Relaxed point defects in Ba4SnO6 (R-3c)

Each is one defect in a periodic cell, named by the atoms that it adds and removes. Nearby atoms may have rearranged, and its site needn't be the most stable one. Unless it was free, the lattice is the bulk crystal's, which may come from another functional.

O in place of one Sn atom (Ba24O37Sn5, charge +1, atomic moments summing to 2.6 μB), loosely relaxed in r2SCAN:
66
Lattice="5.1851 8.9808 0 10.3702 0 0 0 0 -12.8423" pbc="T T T"
O 9.137 1.312 -11.927
O 9.323 4.514 -11.935
O 12.103 5.744 -11.948
O 9.676 7.499 -11.934
Ba 11.846 2.898 -11.825
Ba 5.228 3.031 -11.736
Ba 7.075 6.326 -11.74
Ba 12.098 8.638 -11.68
O 1.975 0.281 -11.366
O 4.385 7.03 -11.383
Sn 10.375 5.898 -10.712
Ba 10.354 0 -9.808
O 6.284 1.562 -9.779
O 3.519 2.817 -9.756
O 5.952 4.549 -9.727
Ba 8.969 8.956 -9.553
Ba 8.468 3.295 -9.545
O 11.066 4.304 -9.494
Ba 3.283 5.633 -9.512
O 8.66 6.107 -9.477
O 11.413 7.314 -9.489
Sn 5.224 2.969 -8.529
O 9.68 1.566 -7.682
O 14.541 7.586 -7.657
O 6.884 8.788 -7.706
Ba 7.097 0.24 -7.481
Ba 1.893 2.684 -7.527
Ba 6.613 6.005 -7.505
Ba 10.405 5.976 -7.504
O 4.513 1.397 -7.302
O 6.948 3.163 -7.29
O 4.187 4.381 -7.292
Sn 5.198 8.976 -6.437
O 8.678 5.829 -5.562
O 11.442 4.622 -5.521
O 11.093 7.612 -5.532
Ba 8.985 2.98 -5.361
Ba 8.475 8.728 -5.361
Ba 5.193 2.99 -5.337
Ba 13.716 6.273 -5.332
O 1.027 1.385 -5.18
O 5.903 7.423 -5.163
O 8.689 0.193 -5.122
Sn 10.399 6.031 -4.306
O 6.909 2.797 -3.351
O 4.495 4.594 -3.352
Ba 7.09 5.679 -3.389
Ba 6.521 0.03 -3.258
O 4.137 1.598 -3.347
Ba 1.927 3.321 -3.307
O 9.681 4.44 -3.123
O 9.37 7.415 -3.084
Ba 5.221 8.979 -3.1
O 12.139 6.266 -3.036
Sn 5.162 2.998 -2.129
O 11.163 1.907 -1.478
O 6.357 7.27 -1.409
Ba 8.499 2.875 -1.189
Ba 10.368 5.966 -1.099
Ba 3.225 0.264 -0.995
Ba 3.79 5.969 -1.028
O 13.784 8.971 -0.995
O 5.834 1.406 -0.9
O 3.477 3.237 -0.876
O 6.222 4.444 -0.916
O 9.65 0.387 -0.08

Ba in place of one O atom (Ba25O35Sn6, charge +2), relaxed in r2SCAN:
66
Lattice="5.1851 8.9808 0 10.3702 0 0 0 0 -12.8423" pbc="T T T"
Sn 0.083 0.045 -12.807
O 9.23 4.664 -11.959
O 11.949 5.892 -11.964
Ba 11.557 3.234 -11.913
Ba 3.732 1.129 -11.818
Ba 5.782 3.375 -11.753
Ba 7.066 6.376 -11.814
O 9.47 7.659 -11.761
Ba 12.328 8.711 -11.718
O 9.275 1.478 -11.512
O 4.486 7.292 -11.523
Sn 10.287 6.003 -10.667
O 6.057 1.537 -9.846
O 3.444 2.676 -9.844
O 5.826 4.616 -9.65
O 11.031 4.34 -9.567
Ba 13.641 5.696 -9.636
Ba 5.181 8.961 -9.616
Ba 8.524 3.215 -9.517
O 8.608 6.102 -9.392
O 11.36 7.321 -9.41
Ba 9.083 8.693 -9.004
Sn 5.127 2.953 -8.555
O 14.498 7.577 -7.68
O 9.673 1.569 -7.631
O 6.883 8.741 -7.621
Ba 7.093 0.238 -7.458
Ba 1.868 2.668 -7.465
Ba 10.444 5.772 -7.464
Ba 6.578 5.922 -7.455
O 6.873 3.089 -7.36
O 4.057 4.338 -7.347
O 4.446 1.418 -7.223
Sn 15.517 8.938 -6.402
O 8.637 5.712 -5.567
O 11.03 7.521 -5.581
O 11.393 4.509 -5.448
Ba 13.636 6.213 -5.368
Ba 8.445 8.687 -5.404
Ba 8.927 2.945 -5.313
Ba 5.195 3.052 -5.336
O 8.558 0.157 -5.236
O 0.991 1.328 -5.15
O 5.806 7.345 -5.188
Sn 10.335 5.957 -4.309
O 4.138 1.62 -3.456
O 6.886 2.683 -3.324
O 4.413 4.535 -3.298
Ba 6.988 5.668 -3.295
Ba 11.734 8.961 -3.262
Ba 12.215 3.325 -3.222
O 9.272 7.386 -3.195
Ba 15.333 8.932 -3.215
O 9.643 4.444 -3.012
O 12.032 6.225 -3.039
Sn 5.156 2.957 -2.102
Ba 2.992 0.16 -1.807
O 11.047 1.671 -1.409
O 6.163 7.469 -1.392
Ba 8.54 2.724 -1.164
O 6.306 4.398 -1.062
Ba 3.739 6.016 -1.058
Ba 10.235 6.168 -1.08
O 13.859 8.828 -1.084
O 5.67 1.297 -0.844
O 3.565 3.18 -0.707

Ba in place of one O atom (Ba25O35Sn6, charge +4), relaxed in r2SCAN:
66
Lattice="5.1851 8.9808 0 10.3702 0 0 0 0 -12.8423" pbc="T T T"
Ba 11.595 3.39 -12.029
O 9.284 4.71 -12.002
O 11.946 6.005 -12.01
Ba 5.177 2.831 -11.801
Ba 6.929 5.954 -11.771
O 9.479 7.79 -11.701
Ba 12.14 8.733 -11.698
Ba 2.586 0.479 -11.564
O 9.54 1.4 -11.585
O 4.51 7.465 -11.571
Sn 10.285 6.032 -10.665
O 3.353 2.219 -9.941
O 5.768 4.469 -9.882
O 6.245 1.515 -9.71
Ba 8.51 3.22 -9.59
O 11.085 4.367 -9.624
Ba 13.642 5.74 -9.64
Ba 15.443 8.958 -9.489
O 8.606 6.102 -9.425
O 11.426 7.307 -9.429
Ba 9.307 8.732 -8.886
Sn 5.217 2.942 -8.568
O 6.907 8.775 -7.666
O 9.668 1.568 -7.578
O 14.5 7.586 -7.621
Ba 1.912 2.646 -7.516
O 4.056 4.337 -7.533
Ba 10.464 5.728 -7.463
Ba 6.633 5.954 -7.507
O 6.936 3.226 -7.382
Ba 7.156 0.288 -7.33
O 4.541 1.51 -7.163
Sn 5.217 8.951 -6.362
O 11.078 7.517 -5.61
O 8.66 5.716 -5.541
Ba 5.215 3.255 -5.38
O 11.426 4.533 -5.424
Ba 8.533 8.751 -5.418
Ba 8.957 2.983 -5.309
Ba 13.642 6.261 -5.343
O 5.893 7.327 -5.204
O 8.696 0.15 -5.109
O 1.053 1.342 -5.131
Sn 10.361 5.989 -4.302
O 4.184 1.736 -3.583
O 6.913 2.878 -3.362
Ba 6.661 0.042 -3.33
Ba 12.207 3.328 -3.25
O 4.455 4.675 -3.277
Ba 7.074 5.703 -3.276
O 9.269 7.444 -3.231
Ba 5.256 8.876 -3.219
O 9.657 4.473 -2.95
O 12.021 6.24 -3.016
Sn 5.176 3.04 -2.171
Ba 3.321 0.358 -1.754
O 13.715 8.778 -1.319
Ba 8.457 2.819 -1.168
O 11.173 1.463 -1.06
Ba 3.621 5.952 -1.103
Ba 10.179 6.299 -1.085
O 5.741 1.32 -1.031
O 3.424 3.134 -0.91
O 6.212 4.343 -0.876
O 6.364 7.707 -0.897
Sn 15.28 8.948 -0.099

Ba in place of one O atom (Ba25O35Sn6, charge -2), loosely relaxed in r2SCAN:
66
Lattice="5.1851 8.9808 0 10.3702 0 0 0 0 -12.8423" pbc="T T T"
Sn 5.241 8.908 -12.807
Ba 11.477 3.161 -12.038
O 9.311 4.649 -11.971
O 12.009 5.886 -11.975
Ba 5.346 3.043 -11.8
O 9.534 7.586 -11.732
Ba 12.219 8.735 -11.735
O 9.076 1.467 -11.592
Ba 7.045 6.141 -11.647
O 4.429 7.203 -11.582
Ba 3.067 0.866 -11.414
Sn 10.357 5.973 -10.666
O 6.177 1.538 -9.714
O 3.55 2.827 -9.75
O 5.919 4.576 -9.736
Ba 3.303 5.676 -9.676
Ba 15.449 8.956 -9.668
Ba 8.513 3.178 -9.619
O 11.113 4.343 -9.591
O 11.449 7.29 -9.39
O 8.696 5.964 -9.345
Ba 9.132 8.581 -8.905
Sn 5.208 2.989 -8.54
O 9.664 1.592 -7.581
Ba 1.886 2.6 -7.645
O 14.507 7.573 -7.59
Ba 7.135 0.251 -7.479
Ba 10.501 5.737 -7.464
Ba 6.614 5.977 -7.496
O 6.861 8.774 -7.545
O 6.93 3.166 -7.318
O 4.149 4.423 -7.344
O 4.457 1.469 -7.204
Sn 15.531 8.966 -6.381
O 8.655 5.775 -5.573
O 11.057 7.551 -5.603
Ba 5.197 3.086 -5.364
O 11.403 4.549 -5.428
Ba 13.674 6.221 -5.362
Ba 8.96 2.98 -5.308
Ba 8.435 8.73 -5.342
O 8.582 0.187 -5.189
O 5.838 7.336 -5.168
O 0.982 1.373 -5.143
Sn 10.353 6.012 -4.308
O 4.191 1.613 -3.497
O 6.929 2.793 -3.408
O 4.453 4.597 -3.366
Ba 6.618 0.009 -3.284
Ba 12.199 3.297 -3.222
Ba 7.029 5.709 -3.241
O 9.334 7.454 -3.172
Ba 15.44 8.914 -3.187
O 12.058 6.267 -3.06
O 9.62 4.516 -3.038
Sn 5.186 2.984 -2.174
Ba 3.187 0.281 -1.594
O 10.972 1.724 -1.533
O 6.245 7.458 -1.388
Ba 8.476 2.697 -1.1
Ba 3.728 5.965 -1.052
Ba 10.257 6.16 -1.067
O 13.853 8.715 -1.141
O 5.887 1.352 -1.025
O 6.199 4.371 -0.997
O 3.49 3.084 -0.929

Ba in place of one O atom (Ba25O35Sn6, charge +3, atomic moments summing to 0.5 μB), loosely relaxed in r2SCAN:
66
Lattice="5.1851 8.9808 0 10.3702 0 0 0 0 -12.8423" pbc="T T T"
O 11.966 5.91 -11.956
Ba 11.566 3.248 -11.9
O 9.242 4.659 -11.949
Ba 3.705 1.131 -11.803
Ba 5.673 3.431 -11.77
Ba 7.101 6.367 -11.762
O 9.483 7.667 -11.754
Ba 12.253 8.723 -11.712
O 9.395 1.409 -11.58
O 4.513 7.394 -11.591
Sn 10.303 6.004 -10.653
O 6.064 1.573 -9.9
O 3.448 2.705 -9.859
O 5.831 4.656 -9.662
O 11.043 4.348 -9.557
Ba 13.639 5.713 -9.61
Ba 5.219 8.959 -9.597
Ba 8.518 3.213 -9.534
O 8.62 6.096 -9.387
O 11.368 7.333 -9.405
Ba 9.09 8.69 -8.992
Sn 5.134 2.969 -8.574
O 14.512 7.581 -7.684
O 9.68 1.56 -7.643
O 6.898 8.736 -7.603
Ba 7.099 0.241 -7.453
Ba 1.878 2.674 -7.461
O 6.883 3.095 -7.391
O 4.064 4.346 -7.359
Ba 10.443 5.771 -7.45
Ba 6.588 5.917 -7.441
O 4.467 1.428 -7.244
Sn 15.528 8.937 -6.403
O 11.031 7.508 -5.565
O 8.636 5.686 -5.545
Ba 5.205 3.052 -5.351
O 11.4 4.495 -5.438
Ba 13.635 6.206 -5.373
Ba 8.469 8.686 -5.406
Ba 8.926 2.94 -5.333
O 8.576 0.152 -5.225
O 5.814 7.346 -5.169
O 0.995 1.331 -5.143
Sn 10.339 5.934 -4.299
O 4.131 1.623 -3.466
O 6.879 2.692 -3.324
O 4.404 4.537 -3.31
Ba 6.992 5.665 -3.302
Ba 11.756 8.953 -3.266
Ba 12.216 3.302 -3.222
O 9.256 7.352 -3.187
Ba 15.384 8.936 -3.247
O 9.655 4.403 -2.99
O 12.028 6.194 -3.028
Sn 5.147 2.96 -2.115
Ba 3.056 0.148 -1.803
O 11.101 1.541 -1.229
Ba 8.507 2.759 -1.183
O 6.142 7.554 -1.235
O 13.745 8.823 -1.188
O 6.31 4.405 -1.074
Ba 3.688 5.981 -1.101
Ba 10.241 6.159 -1.072
O 5.629 1.311 -0.836
O 3.531 3.199 -0.734
Sn 15.454 8.973 -0.043

Ba in place of one O atom (Ba25O35Sn6, charge +1, atomic moments summing to 0.4 μB), loosely relaxed in r2SCAN:
66
Lattice="5.1851 8.9808 0 10.3702 0 0 0 0 -12.8423" pbc="T T T"
Sn 0.069 0.044 -12.836
O 9.244 4.666 -11.957
O 11.971 5.849 -11.99
Ba 11.553 3.195 -11.922
Ba 5.73 3.389 -11.764
O 9.525 7.641 -11.761
Ba 3.704 1.101 -11.686
Ba 7.085 6.419 -11.699
Ba 12.315 8.72 -11.722
O 9.201 1.514 -11.549
O 4.481 7.241 -11.54
Sn 10.328 5.986 -10.674
O 6.061 1.553 -9.831
O 3.501 2.815 -9.848
Ba 15.537 8.972 -9.654
O 11.053 4.319 -9.57
O 5.893 4.632 -9.642
Ba 3.297 5.7 -9.647
Ba 8.522 3.219 -9.535
O 8.656 6.06 -9.374
O 11.412 7.295 -9.436
Ba 9.06 8.631 -8.932
Sn 5.149 2.978 -8.548
O 14.492 7.576 -7.666
O 9.678 1.581 -7.631
O 6.862 8.725 -7.582
Ba 7.088 0.235 -7.487
Ba 1.878 2.652 -7.518
Ba 10.483 5.774 -7.47
Ba 6.584 5.931 -7.439
O 6.885 3.088 -7.338
O 4.086 4.37 -7.329
O 4.419 1.456 -7.221
Sn 15.506 8.942 -6.409
O 8.642 5.736 -5.584
O 11.031 7.532 -5.577
O 11.387 4.514 -5.451
Ba 13.638 6.217 -5.367
Ba 8.433 8.701 -5.378
Ba 8.925 2.946 -5.324
Ba 5.186 3.046 -5.331
O 8.547 0.167 -5.245
O 0.984 1.336 -5.158
O 5.794 7.339 -5.179
Sn 10.327 5.969 -4.312
O 4.118 1.606 -3.452
O 6.875 2.671 -3.338
O 4.399 4.52 -3.303
Ba 6.982 5.67 -3.286
Ba 11.735 8.959 -3.255
Ba 12.201 3.32 -3.237
O 9.271 7.403 -3.184
Ba 15.337 8.93 -3.227
O 9.621 4.46 -3.028
O 12.024 6.223 -3.042
Sn 5.142 2.939 -2.101
Ba 2.998 0.183 -1.738
O 11.001 1.702 -1.493
O 6.183 7.464 -1.438
Ba 8.518 2.72 -1.163
O 6.278 4.385 -1.081
Ba 3.746 6.004 -1.05
Ba 10.227 6.156 -1.078
O 13.844 8.797 -1.108
O 5.694 1.294 -0.856
O 3.541 3.138 -0.708

Ba in place of one O atom (Ba25O35Sn6, charge -1, atomic moments summing to 0.4 μB), loosely relaxed in r2SCAN:
66
Lattice="5.1851 8.9808 0 10.3702 0 0 0 0 -12.8423" pbc="T T T"
Sn 5.242 8.942 -12.818
Ba 11.469 3.176 -12.018
O 9.274 4.657 -11.965
O 11.986 5.876 -11.985
Ba 5.463 3.056 -11.794
Ba 7.034 6.191 -11.665
O 9.515 7.6 -11.737
Ba 12.24 8.717 -11.744
O 9.067 1.489 -11.589
O 4.429 7.22 -11.572
Ba 3.15 0.88 -11.46
Sn 10.342 5.978 -10.664
O 3.572 2.815 -9.808
O 6.177 1.528 -9.712
O 5.939 4.573 -9.74
Ba 3.304 5.671 -9.679
Ba 15.45 8.958 -9.665
Ba 8.526 3.189 -9.584
O 11.101 4.339 -9.591
O 11.446 7.287 -9.404
O 8.69 5.993 -9.347
Ba 9.143 8.605 -8.896
Sn 5.209 2.987 -8.545
Ba 1.885 2.599 -7.652
O 9.656 1.587 -7.591
O 14.501 7.571 -7.6
O 6.856 8.763 -7.559
Ba 7.126 0.248 -7.456
Ba 10.504 5.738 -7.459
Ba 6.619 5.97 -7.488
O 4.131 4.409 -7.369
O 6.923 3.161 -7.312
O 4.454 1.476 -7.202
Sn 15.528 8.959 -6.386
O 8.659 5.76 -5.567
O 11.058 7.542 -5.598
Ba 5.181 3.105 -5.359
O 11.407 4.541 -5.421
Ba 13.665 6.227 -5.361
Ba 8.433 8.72 -5.352
Ba 8.955 2.972 -5.308
O 8.584 0.177 -5.189
O 0.985 1.365 -5.153
O 5.831 7.325 -5.178
Sn 10.351 6.002 -4.303
O 4.169 1.632 -3.493
O 6.913 2.786 -3.404
Ba 6.613 0.005 -3.286
O 4.434 4.583 -3.323
Ba 12.202 3.297 -3.23
Ba 7.024 5.702 -3.243
O 9.322 7.446 -3.174
Ba 15.445 8.902 -3.199
O 9.624 4.504 -3.024
O 12.049 6.259 -3.044
Sn 5.179 2.978 -2.155
Ba 3.169 0.274 -1.637
O 10.973 1.718 -1.529
O 6.252 7.463 -1.369
Ba 8.489 2.695 -1.14
Ba 10.236 6.164 -1.068
O 13.861 8.728 -1.141
O 5.871 1.336 -1.017
O 6.224 4.371 -0.993
Ba 3.728 5.971 -1.044
O 3.504 3.07 -0.843

Ba in place of one Sn atom (Ba25O36Sn5, charge -2), relaxed in r2SCAN:
66
Lattice="5.1851 8.9808 0 10.3702 0 0 0 0 -12.8423" pbc="T T T"
O 9.332 4.603 -11.979
O 12.08 5.778 -11.981
O 9.693 7.57 -11.982
Ba 11.823 3.043 -11.808
Ba 7.103 6.202 -11.809
Ba 12.187 8.719 -11.805
Ba 5.183 3.002 -11.686
O 2.046 0.477 -11.351
O 4.58 6.965 -11.351
O 8.938 1.524 -11.341
Sn 10.37 5.986 -10.758
O 6.111 1.551 -9.69
O 3.47 2.91 -9.684
O 5.971 4.516 -9.682
Ba 5.189 8.974 -9.665
Ba 3.781 0.007 -9.572
Ba 8.479 3.267 -9.572
Ba 3.299 5.705 -9.575
O 11.039 4.385 -9.52
O 8.649 6.211 -9.521
O 11.426 7.367 -9.523
Sn 5.186 2.992 -8.475
O 9.691 1.585 -7.648
Ba 10.37 5.99 -7.56
O 14.52 7.595 -7.646
O 6.901 8.775 -7.645
Ba 7.079 0.249 -7.51
Ba 1.863 2.729 -7.508
Ba 6.616 5.998 -7.508
O 4.439 1.424 -7.233
O 6.92 3.127 -7.234
O 4.201 4.423 -7.231
Sn 5.186 8.98 -6.423
O 11.353 4.554 -5.614
O 8.637 5.853 -5.612
O 11.121 7.554 -5.612
Ba 5.187 2.99 -5.285
Ba 8.94 2.981 -5.336
Ba 13.693 6.249 -5.336
Ba 8.479 8.73 -5.336
O 8.656 0.205 -5.199
O 1.036 1.384 -5.198
O 5.865 7.393 -5.197
Sn 10.371 5.987 -4.37
O 4.132 1.612 -3.322
O 6.907 2.77 -3.324
Ba 12.256 3.273 -3.27
O 4.516 4.594 -3.324
Ba 7.077 5.713 -3.273
Ba 11.778 8.973 -3.273
Ba 10.369 0.004 -3.181
O 9.583 4.464 -3.162
O 12.085 6.065 -3.16
O 9.448 7.43 -3.159
Sn 5.186 2.994 -2.087
O 10.972 2.016 -1.494
O 6.629 7.457 -1.502
O 13.511 8.497 -1.496
Ba 10.371 5.981 -1.159
Ba 3.372 0.262 -1.035
Ba 8.452 2.781 -1.038
Ba 3.728 5.933 -1.035
O 5.868 1.413 -0.861
O 3.475 3.197 -0.864
O 6.22 4.379 -0.867
Ba 5.185 8.979 -0.003

Ba in place of one Sn atom (Ba25O36Sn5, charge -1, atomic moments summing to 0.9 μB), relaxed in r2SCAN:
66
Lattice="5.1851 8.9808 0 10.3702 0 0 0 0 -12.8423" pbc="T T T"
O 9.333 4.595 -11.968
O 12.085 5.781 -11.971
O 9.688 7.571 -11.971
Ba 11.829 3.05 -11.783
Ba 7.106 6.191 -11.772
Ba 12.179 8.712 -11.784
Ba 5.185 3.001 -11.705
O 2.023 0.432 -11.354
O 9.004 1.524 -11.351
O 4.552 7.014 -11.353
Sn 10.37 5.984 -10.745
O 6.136 1.558 -9.717
O 3.469 2.894 -9.71
O 5.96 4.532 -9.707
Ba 3.788 0.004 -9.564
Ba 8.479 3.271 -9.559
Ba 3.294 5.702 -9.565
Ba 5.197 8.968 -9.642
O 11.045 4.388 -9.509
O 8.65 6.197 -9.51
O 11.419 7.37 -9.513
Sn 5.188 2.993 -8.498
O 9.69 1.585 -7.651
O 14.521 7.591 -7.644
O 6.904 8.774 -7.644
Ba 7.077 0.253 -7.503
Ba 1.869 2.727 -7.504
Ba 6.612 5.995 -7.499
Ba 10.368 5.993 -7.54
O 4.453 1.419 -7.258
O 6.921 3.142 -7.256
O 4.195 4.416 -7.253
Sn 0.001 -0.001 -6.423
O 11.361 4.563 -5.592
O 8.636 5.838 -5.589
O 11.105 7.559 -5.587
Ba 5.187 2.987 -5.305
Ba 8.944 2.984 -5.346
Ba 13.688 6.251 -5.34
Ba 8.48 8.727 -5.342
O 8.653 0.205 -5.202
O 1.036 1.387 -5.201
O 5.866 7.394 -5.194
Sn 10.369 5.986 -4.347
O 4.138 1.609 -3.331
O 6.907 2.783 -3.335
Ba 1.893 3.277 -3.28
O 4.511 4.591 -3.336
Ba 7.077 5.708 -3.285
Ba 11.769 8.976 -3.281
Ba 10.36 0.011 -3.202
O 9.595 4.448 -3.137
O 12.087 6.084 -3.135
O 9.421 7.422 -3.13
Sn 5.186 2.996 -2.1
O 11.003 1.966 -1.492
O 6.555 7.457 -1.493
O 13.534 8.545 -1.491
Ba 3.378 0.269 -1.059
Ba 8.451 2.789 -1.074
Ba 3.726 5.929 -1.062
Ba 10.37 5.979 -1.14
O 5.87 1.41 -0.873
O 3.471 3.197 -0.874
O 6.222 4.386 -0.877
Ba 5.185 8.98 -0.002

Sn in place of one O atom (Ba24O35Sn7, charge +2), loosely relaxed in r2SCAN:
66
Lattice="5.1851 8.9808 0 10.3702 0 0 0 0 -12.8423" pbc="T T T"
Sn 10.12 0.005 -12.839
O 9.301 4.554 -11.967
O 11.928 5.864 -11.996
Ba 11.73 3.112 -11.878
Ba 4.975 2.734 -11.833
O 9.404 7.569 -11.766
Sn 7.823 8.948 -11.808
Ba 6.923 5.855 -11.665
Ba 12.088 8.694 -11.713
O 9.339 1.37 -11.553
O 4.349 7.415 -11.629
Sn 10.28 5.896 -10.658
O 5.768 4.476 -9.874
O 6.206 1.503 -9.748
O 3.423 2.615 -9.704
Ba 8.489 3.149 -9.592
Ba 13.632 5.679 -9.638
O 11.09 4.309 -9.54
O 11.369 7.297 -9.489
Ba 15.484 8.915 -9.545
O 8.631 6.002 -9.388
Ba 9.164 8.846 -9.068
Sn 5.176 2.968 -8.584
O 9.699 1.571 -7.558
O 14.52 7.587 -7.583
O 6.923 8.806 -7.589
Ba 1.907 2.696 -7.482
Ba 10.453 5.826 -7.473
Ba 6.635 5.973 -7.529
Ba 7.139 0.288 -7.388
O 6.952 3.207 -7.421
O 4.116 4.426 -7.43
O 4.567 1.487 -7.165
Sn 5.226 8.963 -6.352
O 11.098 7.563 -5.583
O 8.67 5.75 -5.546
Ba 5.3 3.292 -5.418
O 11.43 4.575 -5.45
Ba 13.678 6.261 -5.35
Ba 8.564 8.804 -5.426
Ba 8.986 2.988 -5.309
O 5.924 7.338 -5.198
O 8.708 0.171 -5.08
O 1.038 1.346 -5.046
Sn 10.38 6.028 -4.304
O 4.26 1.848 -3.666
O 6.976 2.957 -3.383
Ba 6.673 0.066 -3.307
Ba 12.176 3.35 -3.261
O 4.551 4.804 -3.342
Ba 7.133 5.721 -3.308
O 9.31 7.468 -3.204
Ba 5.246 8.809 -3.181
O 9.662 4.485 -3.009
O 12.029 6.252 -3.008
Sn 5.211 3.139 -2.224
Ba 3.284 0.521 -1.836
O 13.78 8.709 -1.296
O 10.945 1.547 -1.166
O 5.798 1.412 -1.117
Ba 8.441 2.793 -1.11
O 3.415 3.257 -1.086
Ba 3.567 5.939 -1.065
Ba 10.152 6.187 -1.074
O 6.175 4.409 -0.874
O 6.657 7.919 -0.604

Sn in place of one O atom (Ba24O35Sn7, charge +4), loosely relaxed in r2SCAN:
66
Lattice="5.1851 8.9808 0 10.3702 0 0 0 0 -12.8423" pbc="T T T"
O 9.321 4.653 -11.978
O 11.942 5.896 -11.972
O 9.489 8.023 -12.025
Ba 5.023 2.661 -11.792
Ba 11.719 3.128 -11.845
Ba 6.852 5.668 -11.714
Sn 7.669 8.672 -11.749
Ba 12.153 8.704 -11.679
O 9.35 1.404 -11.578
O 4.516 7.456 -11.589
Sn 10.325 5.899 -10.645
O 5.733 4.436 -9.892
O 6.231 1.502 -9.703
O 3.41 2.515 -9.75
Ba 8.47 3.15 -9.558
Ba 13.652 5.721 -9.591
O 8.57 6.231 -9.593
Ba 10.324 0.031 -9.506
O 11.028 4.324 -9.514
O 11.344 7.314 -9.514
Ba 9.204 8.899 -9.032
Sn 5.169 2.967 -8.559
O 9.665 1.58 -7.567
O 14.52 7.608 -7.643
O 6.92 8.814 -7.61
Ba 1.885 2.727 -7.457
O 4.102 4.418 -7.451
Ba 10.369 5.857 -7.463
Ba 6.609 5.989 -7.517
O 6.935 3.248 -7.408
Ba 7.139 0.295 -7.341
O 4.56 1.497 -7.145
Sn 5.219 8.966 -6.36
O 11.089 7.551 -5.584
O 11.403 4.581 -5.479
O 8.645 5.755 -5.533
Ba 5.26 3.274 -5.398
Ba 13.66 6.256 -5.359
Ba 8.547 8.794 -5.403
Ba 8.966 2.995 -5.323
O 5.901 7.323 -5.226
O 8.726 0.155 -5.072
O 1.026 1.358 -5.084
Sn 10.368 6.02 -4.304
O 4.214 1.78 -3.616
O 6.954 2.939 -3.394
Ba 6.688 0.04 -3.32
Ba 12.197 3.332 -3.283
O 4.495 4.738 -3.302
Ba 7.114 5.719 -3.338
O 9.28 7.469 -3.191
Ba 5.323 8.809 -3.205
O 9.654 4.479 -3.007
O 12.028 6.227 -3.02
Sn 5.213 3.101 -2.212
Ba 3.423 0.489 -1.72
O 13.797 8.663 -1.335
Ba 8.459 2.803 -1.171
O 5.846 1.404 -1.096
O 11.042 1.49 -1.111
Ba 3.568 5.909 -1.086
Ba 10.191 6.203 -1.098
O 3.423 3.164 -0.993
O 6.18 4.356 -0.878
O 6.684 7.871 -0.519
Sn 10.075 0.029 -0.032

Sn in place of one O atom (Ba24O35Sn7, charge -2), loosely relaxed in r2SCAN:
66
Lattice="5.1851 8.9808 0 10.3702 0 0 0 0 -12.8423" pbc="T T T"
Sn 15.485 8.971 -12.818
Ba 11.624 3.258 -12.249
O 9.29 4.612 -12
O 12.114 5.845 -12.005
O 9.73 7.498 -11.797
Ba 12.167 8.683 -11.801
O 9.005 1.415 -11.682
Ba 5.044 2.773 -11.748
Ba 7.056 6.126 -11.728
O 4.382 7.275 -11.651
Sn 2.11 0.537 -11.172
Sn 10.418 5.932 -10.696
O 6.031 4.54 -9.817
O 6.262 1.536 -9.669
Ba 8.544 3.203 -9.699
Ba 3.36 5.638 -9.681
O 3.63 2.993 -9.641
O 11.147 4.321 -9.615
Ba 15.104 8.898 -9.599
O 8.772 6.024 -9.368
O 11.561 7.264 -9.404
Ba 9.29 8.714 -9.133
Sn 5.311 3.04 -8.516
Ba 1.904 2.52 -7.795
O 9.673 1.582 -7.561
O 6.887 8.748 -7.555
Ba 10.551 5.763 -7.486
Ba 6.689 6.021 -7.525
O 14.506 7.556 -7.495
Ba 7.117 0.254 -7.383
O 7.025 3.199 -7.298
O 4.301 4.496 -7.295
O 4.535 1.481 -7.203
Sn 5.208 8.965 -6.362
O 8.684 5.795 -5.569
O 11.072 7.564 -5.577
Ba 5.25 3.09 -5.355
O 11.417 4.567 -5.427
Ba 8.496 8.762 -5.355
Ba 8.989 2.995 -5.326
Ba 13.719 6.215 -5.335
O 8.621 0.208 -5.153
O 1.031 1.375 -5.132
O 5.899 7.354 -5.138
Sn 10.368 6.016 -4.298
O 4.165 1.648 -3.48
O 6.932 2.805 -3.365
O 4.528 4.636 -3.383
Ba 6.616 0.016 -3.253
Ba 12.22 3.262 -3.29
Ba 7.058 5.73 -3.219
Ba 15.476 8.925 -3.186
O 12.076 6.248 -3.051
O 9.337 7.451 -3.138
O 9.633 4.497 -3.037
Sn 5.174 3.005 -2.166
O 10.936 1.704 -1.488
Ba 3.193 0.313 -1.38
O 6.201 7.504 -1.319
O 13.784 8.747 -1.219
Ba 8.425 2.735 -1.079
Ba 3.764 5.983 -1.077
Ba 10.297 6.145 -1.078
O 5.791 1.322 -1.024
O 3.432 3.208 -1.038
O 6.164 4.324 -0.883
